Relaxed surfaces of MgB2O4 (C2/c)

Miller indices refer to the conventional cell with roughly a = 9.3 Å, b = 5.6 Å, c = 4.4 Å, beta = 108.4°. A slab's termination, or an adsorbate's site, needn't be the most stable one. Unless it was free, the lattice is the bulk crystal's, which may come from another functional.

A (100) slab (8 B, 4 Mg and 16 O atoms), relaxed in r2SCAN:
28
Lattice="4.4392 0 0 0 5.5968 0 0 0 22.0435" pbc="T T F"
O 1.965 2.314 7.383
O 4.185 3.283 7.383
B 3.379 2.119 7.467
B 1.16 3.478 7.467
O 3.846 0.915 7.743
O 1.626 4.682 7.743
Mg 1.122 0.858 8.766
Mg 3.342 4.739 8.766
O 0.239 2.324 9.99
O 2.459 3.273 9.99
O 2.702 0.835 10.106
O 0.482 4.762 10.106
B 3.305 2.188 10.459
B 1.086 3.409 10.459
B 2.573 0.611 11.585
B 0.354 4.986 11.585
O 3.177 1.964 11.937
O 0.957 3.633 11.937
O 1.2 0.475 12.054
O 3.42 5.122 12.054
Mg 0.317 1.941 13.277
Mg 2.537 3.656 13.277
O 2.033 1.884 14.3
O 4.252 3.713 14.3
B 2.499 0.679 14.576
B 0.28 4.917 14.576
O 3.913 0.484 14.66
O 1.694 5.112 14.66

A (100) slab with H2O added as an adsorbate (16 B, 2 H, 8 Mg and 33 O atoms), relaxed in r2SCAN with the first 28 atoms held:
59
Lattice="4.4392 5.5968 0 -4.4392 5.5968 0 0 0 22.0435" pbc="T T F"
O -0.255 3.283 6.133
O -2.474 7.911 6.133
O 1.965 7.911 6.133
O -0.255 8.88 6.133
B -1.06 2.119 6.217
B 1.16 3.478 6.217
B -1.06 7.716 6.217
B 1.16 9.075 6.217
O -0.594 0.915 6.493
O -2.813 4.682 6.493
O 1.626 4.682 6.493
O -0.594 6.512 6.493
Mg -1.097 4.739 7.516
Mg 3.342 4.739 7.516
Mg -3.317 6.455 7.516
Mg 1.122 6.455 7.516
O 0.239 2.324 8.74
O -1.98 3.273 8.74
O 2.459 3.273 8.74
O 0.239 7.92 8.74
O 0.482 4.762 8.856
O -1.737 6.432 8.856
O 2.702 6.432 8.856
O 0.482 10.359 8.856
B -1.134 2.188 9.209
B 1.086 3.409 9.209
B -1.134 7.785 9.209
B 1.086 9.006 9.209
B 0.353 4.986 10.334
B -1.866 6.206 10.335
B 2.571 6.208 10.334
B 0.354 10.582 10.335
O -1.264 1.964 10.687
O 0.958 3.632 10.686
O -1.265 7.56 10.692
O 0.956 9.23 10.687
O -1.021 5.12 10.803
O 3.419 5.123 10.802
O -3.239 6.072 10.806
O 1.198 6.073 10.799
Mg 0.314 1.934 12.025
Mg -1.905 3.648 12.027
Mg 2.54 3.657 12.012
Mg 0.317 7.527 12.038
O -0.188 3.7 13.041
O -0.191 9.3 13.046
O -2.417 7.474 13.086
O 2.035 7.473 13.052
B 0.281 4.901 13.333
B -1.941 6.26 13.341
B 2.497 6.265 13.325
B 0.275 10.503 13.332
O -2.748 5.1 13.412
O 1.693 5.102 13.381
O -0.53 6.067 13.411
O 3.913 6.072 13.415
H 1.431 2.81 14.933
O 1.238 3.225 15.783
H 0.413 2.819 16.059
